Relaxed point defects in CuGa2AsTe2 (I-4m2)

Each is one defect in a periodic cell, named by the atoms that it adds and removes. Nearby atoms may have rearranged, and its site needn't be the most stable one. Unless it was free, the lattice is the bulk crystal's, which may come from another functional.

One Te vacancy (As9Cu9Ga18Te17, charge -2), relaxed in r2SCAN+rVV10:
53
Lattice="12.4226 0 0 0 12.4226 0 6.2113 6.2113 8.8776" pbc="T T T"
Cu 12.42 4.103 0.014
Cu 4.214 4.129 0.127
Cu 8.199 4.075 0.117
Cu 8.277 8.119 0.079
Cu 8.228 12.346 0.071
Cu 4.168 12.435 0.069
Te 2.078 4.129 1.493
Te 10.369 4.143 1.491
Te 2.135 8.258 1.537
Te 10.408 8.28 1.484
Te 2.069 12.389 1.491
Te 10.366 12.386 1.484
Te 6.214 4.29 1.647
Te 6.198 12.201 1.562
Ga 6.866 7.506 1.935
Ga 6.152 9.828 3.023
Ga 6.187 14.463 2.979
Ga 10.33 14.475 3.098
Ga 14.519 14.469 3.112
Ga 10.366 6.201 3.171
Ga 14.594 6.153 3.207
Ga 10.321 10.34 3.164
Ga 14.526 10.342 3.166
As 8.17 6.372 4.224
As 4.324 6.183 4.312
As 8.244 14.496 4.426
As 12.464 6.196 4.475
As 4.154 10.277 4.506
As 8.244 10.349 4.471
As 12.424 10.31 4.485
As 4.159 14.47 4.464
As 12.42 14.465 4.453
Ga 8.165 4.272 5.607
Ga 12.41 4.114 5.819
Ga 4.065 4.194 5.752
Ga 16.461 8.129 5.792
Ga 8.322 8.264 5.803
Ga 4.12 12.367 5.784
Ga 8.283 12.418 5.805
Ga 12.433 12.398 5.829
Ga 12.421 8.24 5.889
Te 10.257 16.691 7.335
Te 6.189 8.276 7.397
Te 14.505 12.336 7.45
Te 6.206 12.419 7.438
Te 6.186 16.579 7.371
Te 14.468 8.245 7.529
Te 10.349 8.317 7.503
Te 10.374 12.395 7.469
Te 14.435 16.473 7.509
Cu 10.003 14.564 8.57
Cu 6.276 14.498 8.876
Cu 18.628 18.62 8.873

One Te vacancy (As9Cu9Ga18Te17, charge -3, atomic moments summing to 0.5 μB), relaxed in r2SCAN+rVV10:
53
Lattice="12.4226 0 0 0 12.4226 0 6.2113 6.2113 8.8776" pbc="T T T"
Cu 12.399 4.078 0.02
Cu 0.009 8.241 0.013
Cu 4.106 8.183 0.021
Cu 8.332 8.277 0.038
Cu 0.008 12.384 0.01
Cu 4.201 4.095 0.119
Cu 8.171 4.143 0.139
Cu 4.181 12.388 0.064
Cu 8.259 12.425 0.065
Ga 6.245 8.217 1.086
Te 2.061 4.111 1.503
Te 10.354 4.118 1.514
Te 2.087 8.211 1.534
Te 10.387 8.209 1.526
Te 2.086 12.374 1.509
Te 10.382 12.372 1.508
Te 6.231 12.333 1.564
Te 6.183 4.348 1.669
Ga 6.172 9.947 2.913
Ga 6.201 2.128 2.992
Ga 10.323 14.458 3.134
Ga 14.528 14.462 3.135
Ga 14.59 6.142 3.229
Ga 10.315 6.15 3.24
Ga 10.316 10.293 3.16
Ga 14.529 10.3 3.162
As 4.37 6.202 4.25
As 8.141 6.196 4.307
As 8.223 10.242 4.444
As 12.455 6.17 4.503
As 4.186 10.283 4.46
As 12.423 10.302 4.496
As 4.173 14.472 4.482
As 8.246 14.473 4.469
As 12.428 14.462 4.485
Ga 4.145 4.234 5.711
Ga 8.306 4.207 5.748
Ga 4.062 8.132 5.758
Ga 8.322 8.141 5.788
Ga 4.085 12.345 5.791
Ga 8.251 12.331 5.754
Ga 12.42 8.23 5.902
Ga 12.409 12.389 5.859
Ga 12.446 16.531 5.878
Te 6.194 8.247 7.401
Te 6.19 12.385 7.424
Te 10.305 12.352 7.439
Te 6.219 16.54 7.402
Te 10.341 8.272 7.511
Te 14.492 8.319 7.516
Te 14.483 12.421 7.483
Te 10.361 16.513 7.504
Te 14.549 16.571 7.471

One As vacancy (As8Cu9Ga18Te18, charge -3), loosely relaxed in r2SCAN+rVV10:
53
Lattice="12.4226 0 0 0 12.4226 0 6.2113 6.2113 8.8776" pbc="T T T"
Cu 4.107 4.157 0.027
Cu 12.405 4.175 0.077
Cu 12.414 12.457 0.097
Te 2.151 8.264 1.41
Te 6.256 8.268 1.432
Te 10.372 8.267 1.429
Te 6.236 12.429 1.45
Te 2.065 4.061 1.523
Te 6.242 4.144 1.452
Te 2.111 12.493 1.507
Te 10.4 4.041 1.598
Te 10.346 12.521 1.557
Ga 14.435 6.194 3.046
Ga 10.386 10.352 3.043
Ga 14.46 10.355 3.009
Ga 6.208 6.209 3.097
Ga 10.403 6.209 3.091
Ga 6.213 10.339 3.073
Ga 6.214 14.483 3.135
Ga 13.988 14.443 3.526
Ga 10.767 14.397 3.631
As 4.12 6.189 4.436
As 4.13 10.363 4.419
As 8.292 10.365 4.436
As 12.429 10.404 4.431
As 4.104 14.493 4.389
As 8.326 14.495 4.44
As 8.292 6.2 4.451
As 12.426 6.172 4.486
Ga 12.336 12.856 5.228
Ga 12.386 16.048 5.344
Ga 12.415 8.288 5.732
Ga 4.129 4.083 5.826
Ga 4.14 8.279 5.773
Ga 8.267 8.283 5.796
Ga 4.14 12.471 5.786
Ga 8.286 12.455 5.834
Ga 8.288 4.107 5.858
Te 10.462 12.415 7.309
Te 14.393 12.478 7.275
Te 6.197 8.322 7.439
Te 10.359 8.307 7.416
Te 14.497 8.315 7.418
Te 6.2 12.434 7.446
Te 10.427 16.599 7.357
Te 14.422 16.559 7.353
Te 6.201 16.633 7.461
Cu 10.394 14.482 8.771
Cu 14.535 14.478 8.8
Cu 14.51 18.604 8.843
Cu 14.54 10.404 8.874
Cu 6.249 14.523 8.875
Cu 10.334 18.613 8.869

One As vacancy (As8Cu9Ga18Te18, charge +1), relaxed in r2SCAN+rVV10:
53
Lattice="12.4226 0 0 0 12.4226 0 6.2113 6.2113 8.8776" pbc="T T T"
Cu 4.167 4.118 0.018
Cu 12.354 4.117 0.035
Cu 8.363 4.22 0
Cu 4.137 8.192 0.017
Te 6.276 4.138 1.438
Te 2.066 4.172 1.439
Te 10.331 8.197 1.415
Te 2.064 8.263 1.443
Te 6.222 8.254 1.449
Te 2.024 12.361 1.424
Te 6.215 12.392 1.442
Te 10.334 12.404 1.488
Te 10.415 3.968 1.624
Ga 2.593 2.039 2.768
Ga 10.32 10.27 3.027
Ga 6.342 14.468 3.038
Ga 6.245 6.191 3.071
Ga 10.324 6.15 3.061
Ga 14.545 6.225 3.106
Ga 6.212 10.313 3.077
Ga 14.453 10.305 3.111
Ga 10.648 14.236 3.421
As 4.181 6.248 4.438
As 12.426 6.356 4.407
As 8.266 10.335 4.435
As 4.131 10.355 4.414
As 12.361 10.432 4.415
As 8.355 14.429 4.45
As 8.286 6.195 4.457
As 4.286 14.493 4.47
Ga 12.17 12.724 5.446
Ga 8.228 4.095 5.76
Ga 4.156 4.188 5.767
Ga 4.125 8.315 5.801
Ga 8.246 8.279 5.791
Ga 12.401 8.422 5.826
Ga 4.081 12.391 5.813
Ga 8.2 12.389 5.841
Ga 12.392 4.663 6.109
Te 14.324 12.483 7.25
Te 6.189 8.293 7.423
Te 10.326 8.282 7.424
Te 14.491 8.349 7.432
Te 10.337 12.399 7.378
Te 10.287 16.503 7.444
Te 6.19 16.557 7.431
Te 14.526 16.555 7.433
Te 6.129 12.399 7.454
Cu 14.474 6.235 8.848
Cu 14.468 14.42 8.838
Cu 18.556 6.208 8.857
Cu 18.616 14.474 8.874
Cu 10.339 18.611 8.868

One As vacancy (As8Cu9Ga18Te18, charge -1), relaxed in r2SCAN+rVV10:
53
Lattice="12.4226 0 0 0 12.4226 0 6.2113 6.2113 8.8776" pbc="T T T"
Cu 4.129 4.104 0.001
Cu 12.374 4.163 0.097
Cu 0.107 12.464 0.119
Te 6.242 4.134 1.439
Te 10.365 8.183 1.395
Te 6.251 8.274 1.408
Te 2.156 8.426 1.402
Te 10.351 12.349 1.442
Te 6.175 12.375 1.44
Te 2.089 4.215 1.482
Te 10.384 3.932 1.622
Te 2.07 12.698 1.737
Ga 2.116 6.343 3.012
Ga 10.318 10.238 3.031
Ga 10.399 6.14 3.06
Ga 6.232 6.215 3.061
Ga 6.18 10.305 3.084
Ga 14.431 10.444 3.101
Ga 6.158 14.462 3.061
Ga 10.544 14.143 3.43
Ga 14.211 14.872 3.528
As 4.176 6.243 4.435
As 8.306 6.18 4.419
As 12.49 6.211 4.379
As 8.252 10.321 4.435
As 8.247 14.41 4.422
As 12.342 10.318 4.451
As 4.113 10.376 4.452
As 4.142 14.558 4.49
Ga 12.806 3.858 5.344
Ga 12.075 12.617 5.439
Ga 8.376 4.076 5.772
Ga 8.234 8.249 5.785
Ga 12.391 8.226 5.809
Ga 4.147 8.3 5.807
Ga 8.168 12.386 5.84
Ga 4.073 12.469 5.812
Ga 4.275 4.183 5.856
Te 10.633 16.562 7.134
Te 14.289 12.453 7.248
Te 10.304 8.246 7.433
Te 14.488 8.307 7.427
Te 10.279 12.422 7.426
Te 14.573 16.578 7.389
Te 6.205 8.319 7.463
Te 6.115 12.434 7.478
Te 6.356 16.645 7.468
Cu 14.517 14.441 8.774
Cu 10.398 14.598 8.751
Cu 14.534 10.389 8.871
Cu 6.256 14.537 8.875
Cu 10.262 18.544 8.874
Cu 14.454 18.619 8.87

One As vacancy (As8Cu9Ga18Te18, charge -4, atomic moments summing to 0.7 μB), relaxed in r2SCAN+rVV10:
53
Lattice="12.4226 0 0 0 12.4226 0 6.2113 6.2113 8.8776" pbc="T T T"
Cu 4.113 4.148 0.009
Cu 12.417 4.206 0.031
Cu 0.047 8.322 0
Cu 12.416 12.449 0.069
Te 6.26 8.268 1.44
Te 2.07 4.084 1.485
Te 6.226 4.116 1.466
Te 10.387 4.095 1.519
Te 2.142 8.283 1.45
Te 10.404 8.29 1.467
Te 6.22 12.433 1.459
Te 2.097 12.487 1.5
Te 10.345 12.491 1.519
Ga 14.413 6.18 3.049
Ga 14.42 10.379 3.046
Ga 6.203 6.198 3.093
Ga 10.413 6.198 3.084
Ga 6.207 10.343 3.079
Ga 10.412 10.38 3.074
Ga 6.204 14.474 3.189
Ga 10.921 14.437 3.494
Ga 13.842 14.469 3.46
As 4.11 6.178 4.435
As 8.294 6.188 4.442
As 4.12 10.365 4.429
As 8.295 10.366 4.436
As 4.036 14.484 4.365
As 8.397 14.488 4.365
As 12.416 6.102 4.508
As 12.42 10.47 4.509
Ga 12.368 13 5.372
Ga 12.405 15.905 5.407
Ga 12.406 8.273 5.678
Ga 4.129 8.273 5.775
Ga 8.273 8.276 5.79
Ga 4.129 12.482 5.789
Ga 8.312 12.481 5.8
Ga 4.115 16.482 5.823
Ga 8.306 16.489 5.827
Te 6.197 8.328 7.43
Te 10.364 8.29 7.408
Te 14.471 8.294 7.402
Te 10.425 12.413 7.351
Te 6.22 12.471 7.405
Te 14.448 12.458 7.352
Te 6.213 16.628 7.43
Te 10.42 16.585 7.365
Te 14.442 16.56 7.385
Cu 10.381 14.485 8.802
Cu 14.562 14.487 8.841
Cu 14.515 10.373 8.872
Cu 10.323 18.6 8.87
Cu 14.503 18.604 8.86

One As vacancy (As8Cu9Ga18Te18, charge -2, atomic moments summing to 0.6 μB), relaxed in r2SCAN+rVV10:
53
Lattice="12.4226 0 0 0 12.4226 0 6.2113 6.2113 8.8776" pbc="T T T"
Cu 4.111 4.139 0.016
Cu 12.398 4.159 0.103
Cu 12.473 12.454 0.11
Te 10.353 8.241 1.392
Te 2.158 8.324 1.403
Te 6.25 8.279 1.417
Te 6.217 12.395 1.442
Te 2.083 4.1 1.53
Te 6.241 4.148 1.454
Te 10.359 12.462 1.525
Te 10.382 4.003 1.605
Te 2.109 12.573 1.609
Ga 14.472 6.246 3.028
Ga 10.37 10.303 3.035
Ga 14.458 10.385 3.044
Ga 6.214 6.221 3.089
Ga 10.393 6.192 3.065
Ga 6.208 10.322 3.087
Ga 6.197 14.467 3.087
Ga 10.658 14.315 3.572
Ga 14.095 14.59 3.58
As 4.135 6.203 4.435
As 8.297 6.194 4.437
As 12.441 6.212 4.428
As 12.401 10.35 4.436
As 4.125 10.369 4.435
As 8.29 10.359 4.437
As 4.148 14.511 4.439
As 8.281 14.47 4.438
Ga 12.523 3.737 5.29
Ga 12.245 12.728 5.301
Ga 4.179 4.118 5.841
Ga 8.318 4.105 5.829
Ga 4.151 8.282 5.78
Ga 8.25 8.277 5.785
Ga 12.397 8.261 5.78
Ga 8.236 12.439 5.839
Ga 4.126 12.466 5.805
Te 10.394 12.425 7.349
Te 14.36 12.46 7.264
Te 10.508 16.598 7.263
Te 14.456 16.578 7.339
Te 10.324 8.284 7.425
Te 14.499 8.309 7.413
Te 6.206 8.316 7.454
Te 6.173 12.421 7.479
Te 6.255 16.645 7.466
Cu 10.39 14.54 8.762
Cu 14.515 14.473 8.768
Cu 14.531 10.393 8.869
Cu 6.25 14.528 8.875
Cu 10.301 18.579 8.873
Cu 14.497 18.604 8.854

One Cu vacancy (As9Cu8Ga18Te18, charge -1), loosely relaxed in r2SCAN+rVV10:
53
Lattice="12.4226 0 0 0 12.4226 0 6.2113 6.2113 8.8776" pbc="T T T"
Cu 4.138 4.143 0
Cu 4.138 8.293 0.009
Cu 8.292 8.296 0.001
Cu 8.358 12.432 0.038
Cu 4.107 12.431 0.059
Te 10.377 4.122 1.442
Te 6.252 12.418 1.441
Te 10.508 12.404 1.38
Te 2.074 4.107 1.453
Te 6.229 4.133 1.455
Te 2.078 8.272 1.469
Te 6.23 8.271 1.458
Te 10.377 8.264 1.458
Te 2.015 12.408 1.462
Ga 10.355 10.381 3.037
Ga 10.341 14.433 3.041
Ga 6.205 6.198 3.091
Ga 10.337 6.181 3.077
Ga 14.485 6.18 3.075
Ga 6.213 10.35 3.074
Ga 14.505 10.37 3.075
Ga 14.509 14.445 3.085
Ga 6.211 14.474 3.082
As 4.128 6.21 4.442
As 8.275 6.206 4.447
As 12.411 6.202 4.439
As 12.418 10.342 4.434
As 4.146 10.359 4.438
As 8.29 10.367 4.42
As 8.281 14.494 4.439
As 12.415 14.488 4.432
As 4.153 14.504 4.458
Ga 4.166 4.147 5.839
Ga 8.219 4.132 5.837
Ga 12.391 4.128 5.801
Ga 4.156 8.295 5.801
Ga 8.23 8.3 5.793
Ga 12.388 8.277 5.801
Ga 4.136 12.425 5.802
Ga 8.26 12.424 5.797
Ga 12.407 12.417 5.787
Te 6.194 8.226 7.415
Te 10.315 8.291 7.423
Te 14.48 8.294 7.408
Te 10.342 12.444 7.423
Te 14.481 12.446 7.42
Te 6.203 12.465 7.437
Te 10.33 16.592 7.435
Te 14.475 16.59 7.42
Te 6.189 16.724 7.496
Cu 6.214 10.32 8.817
Cu 6.216 14.573 8.836
Cu 14.5 10.354 8.869

One Ga vacancy (As9Cu9Ga17Te18, charge -3), relaxed in r2SCAN+rVV10:
53
Lattice="12.4226 0 0 0 12.4226 0 6.2113 6.2113 8.8776" pbc="T T T"
Cu 0.03 4.169 0.005
Cu 0.02 8.295 0.02
Cu 4.106 12.402 0.009
Cu 8.284 12.399 0.002
Cu 12.415 12.442 0.037
Te 2.141 4.136 1.428
Te 6.244 4.109 1.426
Te 10.378 4.132 1.45
Te 2.146 8.291 1.427
Te 6.24 8.253 1.408
Te 10.36 8.312 1.456
Te 2.07 12.415 1.517
Te 6.211 12.394 1.467
Te 10.353 12.418 1.509
Ga 6.208 6.188 3.05
Ga 14.472 6.213 3.037
Ga 10.374 6.22 3.053
Ga 6.188 10.293 3.096
Ga 6.189 14.48 3.108
Ga 10.457 14.521 3.149
Ga 14.353 14.529 3.144
Ga 10.472 10.328 3.181
Ga 14.329 10.301 3.172
As 4.131 6.208 4.425
As 8.285 6.214 4.425
As 12.424 6.258 4.441
As 4.103 10.37 4.437
As 8.287 10.371 4.424
As 4.096 14.459 4.441
As 8.293 14.469 4.43
As 12.399 14.347 4.608
As 12.396 10.604 4.68
Ga 12.401 4.098 5.672
Ga 12.406 8.396 5.707
Ga 4.109 4.114 5.78
Ga 8.273 4.12 5.781
Ga 4.113 8.301 5.783
Ga 8.282 8.306 5.782
Ga 8.369 12.416 5.882
Ga 16.477 12.41 5.905
Te 10.554 12.401 7.22
Te 14.356 12.4 7.323
Te 6.202 8.307 7.416
Te 10.355 8.278 7.415
Te 14.465 8.28 7.413
Te 6.229 12.459 7.405
Te 6.193 16.601 7.418
Te 10.358 16.569 7.395
Te 14.451 16.563 7.395
Cu 10.374 10.423 8.791
Cu 14.535 10.395 8.833
Cu 10.368 14.387 8.767
Cu 14.522 14.415 8.809

One Ga vacancy (As9Cu9Ga17Te18, charge -2, atomic moments summing to 0.7 μB), relaxed in r2SCAN+rVV10:
53
Lattice="12.4226 0 0 0 12.4226 0 6.2113 6.2113 8.8776" pbc="T T T"
Cu 0.027 4.171 0.001
Cu 0.024 8.299 0.016
Cu 4.107 12.41 0.007
Cu 8.285 12.406 0.01
Cu 12.416 12.445 0.036
Te 2.135 4.136 1.423
Te 6.237 4.114 1.431
Te 10.384 4.136 1.45
Te 2.149 8.288 1.419
Te 6.247 8.261 1.411
Te 10.373 8.312 1.46
Te 2.072 12.409 1.508
Te 6.212 12.397 1.461
Te 10.358 12.415 1.506
Ga 14.467 6.211 3.035
Ga 6.202 6.193 3.055
Ga 10.358 6.219 3.064
Ga 6.189 10.299 3.096
Ga 6.186 14.467 3.106
Ga 14.358 14.513 3.131
Ga 10.466 10.329 3.185
Ga 14.325 10.292 3.161
Ga 10.433 14.498 3.151
As 4.126 6.209 4.424
As 8.276 6.211 4.432
As 12.42 6.25 4.438
As 4.102 10.365 4.425
As 8.288 10.37 4.426
As 4.096 14.465 4.435
As 8.287 14.467 4.437
As 12.403 14.356 4.595
As 12.403 10.605 4.674
Ga 12.397 4.097 5.685
Ga 12.395 8.391 5.698
Ga 4.111 4.116 5.782
Ga 8.267 4.116 5.786
Ga 4.115 8.299 5.781
Ga 8.275 8.302 5.785
Ga 8.363 12.406 5.885
Ga 16.49 12.407 5.876
Te 10.566 12.417 7.216
Te 6.199 8.307 7.418
Te 10.356 8.291 7.415
Te 14.462 8.278 7.406
Te 14.392 12.401 7.357
Te 6.225 12.462 7.412
Te 6.193 16.605 7.422
Te 10.356 16.576 7.4
Te 14.457 16.573 7.403
Cu 10.369 10.435 8.792
Cu 14.529 10.368 8.85
Cu 10.378 14.391 8.77
Cu 14.538 14.424 8.811

One interstitial Te atom (As9Cu9Ga18Te19, charge -2), loosely relaxed in r2SCAN+rVV10:
55
Lattice="12.4226 0 0 0 12.4226 0 6.2113 6.2113 8.8776" pbc="T T T"
Cu 8.327 8.384 0.006
Te 6.036 8.528 1.088
Te 6.181 4.094 1.314
Te 2.049 4.177 1.448
Te 10.454 8.302 1.418
Te 2.154 12.47 1.437
Te 6.287 12.458 1.402
Te 10.351 4.201 1.479
Te 2.049 8.291 1.481
Te 10.424 12.482 1.472
Ga 6.254 10.358 2.945
Ga 6.24 14.472 2.978
Ga 14.484 6.223 3.102
Ga 10.35 10.366 3.052
Ga 14.514 10.388 3.064
Ga 14.513 14.529 3.089
Ga 10.347 14.552 3.098
Ga 10.269 6.206 3.222
Te 7.643 7.255 3.221
Ga 6.111 5.273 3.606
As 4.055 6.201 4.449
As 12.477 6.263 4.423
As 8.28 10.341 4.426
As 4.195 10.385 4.371
As 12.44 10.399 4.421
As 8.255 14.479 4.402
As 4.18 14.555 4.421
As 12.439 14.582 4.454
Ga 7.506 4.213 5.242
As 9.288 5.772 5.481
Ga 8.338 8.113 5.737
Ga 4.197 8.304 5.734
Ga 8.26 12.414 5.676
Ga 4.148 12.457 5.747
Ga 12.451 8.321 5.806
Ga 12.427 12.483 5.766
Ga 12.459 4.234 5.856
Ga 16.516 4.186 5.873
Te 10.305 12.47 7.32
Te 6.254 8.297 7.372
Te 14.565 8.385 7.383
Te 6.227 12.437 7.368
Te 14.504 12.535 7.395
Te 10.41 8.444 7.456
Te 6.181 16.577 7.479
Te 10.44 16.642 7.493
Te 14.508 16.659 7.46
Cu 10.108 14.502 8.708
Cu 14.523 10.445 8.849
Cu 18.602 10.36 8.847
Cu 6.25 14.471 8.839
Cu 6.262 6.254 8.877
Cu 10.44 6.335 8.864
Cu 14.578 6.326 8.865
Cu 10.281 10.486 8.859

One interstitial As atom (As10Cu9Ga18Te18, charge +1), relaxed in r2SCAN+rVV10:
55
Lattice="12.4226 0 0 0 12.4226 0 6.2113 6.2113 8.8776" pbc="T T T"
Cu 8.336 0.029 0.025
Cu 0.044 4.125 0.01
Cu 4.167 4.119 0.026
Cu 0.042 12.432 0.032
Cu 4.192 0.073 0.065
Cu 8.206 8.31 0.186
Te 5.785 8.956 0.783
Te 6.287 4.075 1.391
Te 2.12 4.106 1.464
Te 10.417 4.108 1.466
Te 10.441 8.22 1.501
Te 2.12 12.417 1.48
Te 10.41 12.407 1.485
Te 6.285 12.554 1.489
Te 1.936 8.252 1.555
As 7.433 7.947 2.489
Ga 6.316 5.945 3.126
Ga 14.548 6.132 3.11
Ga 10.359 10.36 3.131
Ga 14.493 10.373 3.116
Ga 6.22 10.468 3.066
Ga 6.252 14.541 3.117
Ga 10.386 14.474 3.104
Ga 14.525 14.478 3.111
Ga 10.436 6.097 3.17
As 4.219 6.204 4.414
As 4.158 10.359 4.433
As 12.51 6.172 4.503
As 8.272 10.367 4.467
As 12.437 10.351 4.482
As 4.177 14.505 4.457
As 8.319 14.49 4.457
As 12.452 14.489 4.47
As 8.395 6.106 4.569
Ga 4.18 4.15 5.8
Ga 4.201 8.276 5.777
Ga 8.302 8.255 5.812
Ga 12.461 8.268 5.825
Ga 4.155 12.436 5.814
Ga 8.298 12.421 5.777
Ga 12.431 12.429 5.826
Ga 12.463 4.105 5.862
Ga 8.306 16.485 5.857
Te 6.24 8.282 7.434
Te 10.382 8.302 7.425
Te 14.563 8.295 7.404
Te 6.236 12.395 7.408
Te 10.332 12.366 7.402
Te 6.226 16.597 7.443
Te 10.337 16.665 7.443
Te 14.5 12.474 7.459
Te 14.575 16.594 7.465
Cu 9.828 14.45 8.615
Cu 6.196 14.477 8.802
Cu 14.579 10.359 8.851

One interstitial As atom (As10Cu9Ga18Te18, charge +3), relaxed in r2SCAN+rVV10:
55
Lattice="12.4226 0 0 0 12.4226 0 6.2113 6.2113 8.8776" pbc="T T T"
Cu 0.024 4.141 0.002
Cu 4.148 4.155 0.017
Cu 8.295 4.17 0.034
Cu 8.317 12.409 0.014
As 8.323 10.39 1.281
Te 2.092 4.121 1.448
Te 6.226 4.127 1.441
Te 10.391 4.133 1.433
Te 6.117 8.236 1.455
Te 2.088 8.257 1.485
Te 10.5 8.269 1.469
Te 2.095 12.398 1.482
Te 6.102 12.441 1.452
Te 10.541 12.424 1.484
Ga 6.219 6.143 3.098
Ga 10.341 6.148 3.094
Ga 14.495 6.159 3.077
Ga 6.066 10.325 3.149
Ga 14.468 10.322 3.097
Ga 6.224 14.528 3.098
Ga 10.336 14.538 3.096
Ga 14.492 14.494 3.069
Ga 10.472 10.327 3.202
As 4.141 6.207 4.434
As 8.284 6.21 4.43
As 12.422 6.214 4.424
As 8.26 10.353 4.42
As 4.134 14.465 4.424
As 8.281 14.485 4.433
As 12.424 14.47 4.425
As 4.05 10.338 4.522
As 12.49 10.33 4.564
Ga 4.269 4.123 5.729
Ga 12.27 4.133 5.712
Ga 8.276 4.139 5.761
Ga 4.13 8.239 5.834
Ga 8.271 8.266 5.784
Ga 4.12 12.442 5.834
Ga 8.264 12.431 5.794
Ga 12.398 12.451 5.843
Ga 12.411 8.22 5.866
Te 14.49 16.622 7.242
Te 6.217 8.323 7.407
Te 10.318 8.332 7.426
Te 6.202 12.409 7.413
Te 10.323 12.413 7.418
Te 6.247 16.571 7.412
Te 10.306 16.574 7.415
Te 14.496 8.307 7.485
Te 14.472 12.473 7.477
Cu 6.308 6.231 8.8
Cu 10.27 6.231 8.798
Cu 6.291 14.482 8.816
Cu 10.281 14.482 8.82
Cu 14.508 14.593 8.852

One interstitial As atom (As10Cu9Ga18Te18, charge -1), relaxed in r2SCAN+rVV10:
55
Lattice="12.4226 0 0 0 12.4226 0 6.2113 6.2113 8.8776" pbc="T T T"
Cu 0.031 4.132 0.008
Cu 8.337 4.16 0.037
Cu 0.049 12.428 0.02
Cu 8.317 12.407 0.046
Cu 4.223 0.078 0.081
Cu 4.175 4.137 0.075
Cu 8.318 8.228 0.171
Te 5.804 8.993 0.54
Te 2.102 4.101 1.493
Te 6.267 4.101 1.486
Te 10.417 4.153 1.499
Te 10.548 8.307 1.472
Te 2.131 12.405 1.484
Te 10.424 12.42 1.489
Te 2.051 8.245 1.576
Te 6.289 12.418 1.552
As 7.317 7.856 2.452
Ga 6.24 10.088 2.998
Ga 14.455 6.143 3.139
Ga 10.389 6.228 3.139
Ga 10.402 10.351 3.134
Ga 14.53 10.35 3.134
Ga 6.275 14.466 3.087
Ga 10.392 14.489 3.112
Ga 14.537 14.457 3.138
Ga 6.048 6.075 3.157
As 4.203 10.306 4.425
As 8.307 10.394 4.432
As 4.061 6.172 4.508
As 8.313 6.221 4.469
As 12.44 6.208 4.518
As 12.467 10.364 4.498
As 4.203 14.475 4.462
As 8.329 14.5 4.467
As 12.46 14.503 4.495
Ga 8.296 4.165 5.748
Ga 4.157 4.12 5.829
Ga 4.147 8.271 5.823
Ga 8.319 8.312 5.786
Ga 4.193 12.389 5.8
Ga 8.34 12.406 5.768
Ga 12.48 4.138 5.878
Ga 12.458 8.293 5.862
Ga 12.464 12.438 5.859
Te 6.244 8.29 7.422
Te 6.272 12.423 7.416
Te 10.347 12.372 7.419
Te 6.258 16.598 7.408
Te 10.295 16.714 7.379
Te 10.371 8.327 7.459
Te 14.526 8.292 7.487
Te 14.553 12.452 7.463
Te 14.596 16.552 7.464
Cu 9.775 14.501 8.501
Cu 6.333 14.504 8.81

One interstitial As atom (As10Cu9Ga18Te18, charge -3), loosely relaxed in r2SCAN+rVV10:
55
Lattice="12.4226 0 0 0 12.4226 0 6.2113 6.2113 8.8776" pbc="T T T"
Cu 4.126 4.111 0.02
Cu 8.325 4.222 0.043
Cu 3.934 12.352 0.009
Cu 12.351 4.136 0.055
Cu 12.315 8.22 0.059
Cu 8.135 8.277 0.182
Te 10.036 0.995 0.92
As 9.917 10.766 1.191
Te 6.082 12.39 1.442
Te 2.055 4.1 1.474
Te 6.224 4.124 1.462
Te 2.008 8.25 1.483
Te 1.888 12.378 1.497
Te 10.338 4.058 1.567
Te 10.292 8.046 1.569
Te 6.042 8.306 1.601
Ga 7.694 10.347 2.213
Ga 10.314 6.045 3.11
Ga 6.189 6.167 3.124
Ga 14.456 6.169 3.108
Ga 6.181 14.449 3.073
Ga 14.459 14.458 3.121
Ga 14.588 10.311 3.171
Ga 10.505 11.109 3.515
Ga 10.343 13.543 3.479
As 4.358 10.356 4.232
As 8.245 6.138 4.49
As 4.101 6.19 4.478
As 12.377 6.168 4.459
As 8.436 10.288 4.543
As 12.528 10.326 4.501
As 4.111 14.449 4.458
As 8.208 14.418 4.468
As 12.413 14.435 4.483
Ga 12.33 8.262 5.737
Ga 4.128 8.393 5.684
Ga 12.359 4.094 5.757
Ga 16.475 4.105 5.834
Ga 8.264 8.23 5.798
Ga 4.056 12.279 5.763
Ga 8.11 12.356 5.838
Ga 8.153 16.489 5.825
Ga 12.471 12.383 5.88
Te 14.416 8.475 7.25
Te 6.209 8.351 7.353
Te 10.298 12.384 7.408
Te 10.268 16.529 7.4
Te 14.364 16.564 7.421
Te 10.313 8.239 7.452
Te 6.102 12.403 7.465
Te 14.49 12.51 7.498
Te 6.113 16.552 7.501
Cu 14.076 6.375 8.555
Cu 10.248 14.442 8.848
Cu 18.446 6.278 8.865

Te in place of one Cu atom (As9Cu8Ga18Te19, charge +3), loosely relaxed in r2SCAN+rVV10:
54
Lattice="12.4226 0 0 0 12.4226 0 6.2113 6.2113 8.8776" pbc="T T T"
Te 0.23 0.267 0.01
Cu 12.422 4.26 0.019
Cu 12.438 8.253 0.147
Te 2.082 4.052 1.421
Te 6.216 4.119 1.429
Te 10.347 4.158 1.422
Te 6.223 8.255 1.442
Te 2.133 8.212 1.483
Te 10.321 8.247 1.46
Te 6.317 12.417 1.465
Te 10.171 12.421 1.464
Te 2.492 12.27 1.775
Ga 6.208 6.18 3.038
Ga 14.463 6.113 3.06
Ga 10.353 6.184 3.091
Ga 6.214 10.305 3.052
Ga 10.374 10.26 3.103
Ga 6.219 14.508 3.068
Ga 10.375 14.585 3.101
Ga 14.467 10.157 3.217
Ga 14.516 14.514 3.154
As 4.134 6.174 4.385
As 8.26 6.216 4.417
As 12.412 6.197 4.435
As 4.156 10.372 4.432
As 8.287 10.391 4.398
As 8.283 14.499 4.436
As 12.425 14.474 4.447
As 12.386 10.342 4.486
As 4.18 14.5 4.467
Ga 16.369 8.258 5.649
Ga 8.307 8.304 5.713
Ga 12.399 4.139 5.779
Ga 4.056 4.163 5.771
Ga 8.368 4.172 5.769
Ga 12.326 8.248 5.81
Ga 4.095 12.429 5.813
Ga 8.294 12.432 5.797
Ga 12.39 12.422 5.825
Te 6.063 8.719 7.082
Te 10.264 8.291 7.448
Te 14.426 8.343 7.385
Te 10.329 12.429 7.433
Te 14.467 12.435 7.422
Te 6.204 12.542 7.405
Te 6.212 16.408 7.419
Te 14.462 16.532 7.412
Te 10.368 16.559 7.444
Cu 14.448 6.227 8.72
Cu 10.461 6.208 8.849
Cu 10.355 10.358 8.87
Cu 14.478 10.367 8.87
Cu 10.366 14.48 8.872
Cu 14.478 14.476 8.873
